Relaxed crystal structures

Sc3Mg4Al (Immm), relaxed in PBEsol:
{"group": "Immm", "cell": {"a": 3.475, "b": 4.962, "c": 19.958}, "sites": [["Sc", "2a", 0, 0, 0], ["Sc", "4j", 0.5, 0, 0.386], ["Mg", "4i", 0, 0, 0.2533], ["Mg", "4j", 0.5, 0, 0.129], ["Al", "2c", 0.5, 0.5, 0]]}

Sc5Ru6Sn (Cmmm), relaxed in r2SCAN:
{"group": "Cmmm", "cell": {"a": 4.518, "b": 13.52, "c": 6.395}, "sites": [["Sc", "2a", 0, 0, 0], ["Sc", "4i", 0, 0.3345, 0], ["Sc", "4j", 0, 0.3346, 0.5], ["Ru", "4l", 0, 0.5, 0.249], ["Ru", "8n", 0, 0.1663, 0.2495], ["Sn", "2d", 0, 0, 0.5]]}

Sc3Mg4Al (P4mm), relaxed in r2SCAN:
{"group": "P4mm", "cell": {"a": 3.465, "c": 14.605}, "sites": [["Al", "1a", 0, 0, 0], ["Sc", "1b", 0.5, 0.5, 0.112], ["Mg", "1a", 0, 0, 0.2367], ["Sc", "1b", 0.5, 0.5, 0.3632], ["Mg", "1a", 0, 0, 0.4983], ["Mg", "1b", 0.5, 0.5, 0.6245], ["Mg", "1a", 0, 0, 0.7493], ["Sc", "1b", 0.5, 0.5, 0.8834]]}

Sc3Mg4Al (P4mm), relaxed in PBEsol:
{"group": "P4mm", "cell": {"a": 3.171, "c": 17.218}, "sites": [["Al", "1a", 0, 0, 0], ["Sc", "1b", 0.5, 0.5, 0.1092], ["Mg", "1a", 0, 0, 0.2429], ["Sc", "1b", 0.5, 0.5, 0.3726], ["Mg", "1a", 0, 0, 0.5034], ["Mg", "1b", 0.5, 0.5, 0.6306], ["Mg", "1a", 0, 0, 0.7579], ["Sc", "1b", 0.5, 0.5, 0.8912]]}

Sc3Mg4Al (P4mm), relaxed in r2SCAN:
{"group": "P4mm", "cell": {"a": 3.187, "c": 17.336}, "sites": [["Al", "1a", 0, 0, 0], ["Sc", "1b", 0.5, 0.5, 0.1102], ["Mg", "1a", 0, 0, 0.2446], ["Sc", "1b", 0.5, 0.5, 0.3752], ["Mg", "1a", 0, 0, 0.5059], ["Mg", "1b", 0.5, 0.5, 0.631], ["Mg", "1a", 0, 0, 0.7565], ["Sc", "1b", 0.5, 0.5, 0.8901]]}

Sc5Ru6Sn (P-3m1), relaxed in r2SCAN:
{"group": "P-3m1", "cell": {"a": 4.514, "c": 11.066}, "sites": [["Sn", "1a", 0, 0, 0], ["Sc", "1b", 0, 0, 0.5], ["Sc", "2d", "1/3", "2/3", 0.3325], ["Sc", "2d", "1/3", "2/3", 0.8348], ["Ru", "2c", 0, 0, 0.247], ["Ru", "2d", "1/3", "2/3", 0.0823], ["Ru", "2d", "1/3", "2/3", 0.5842]]}
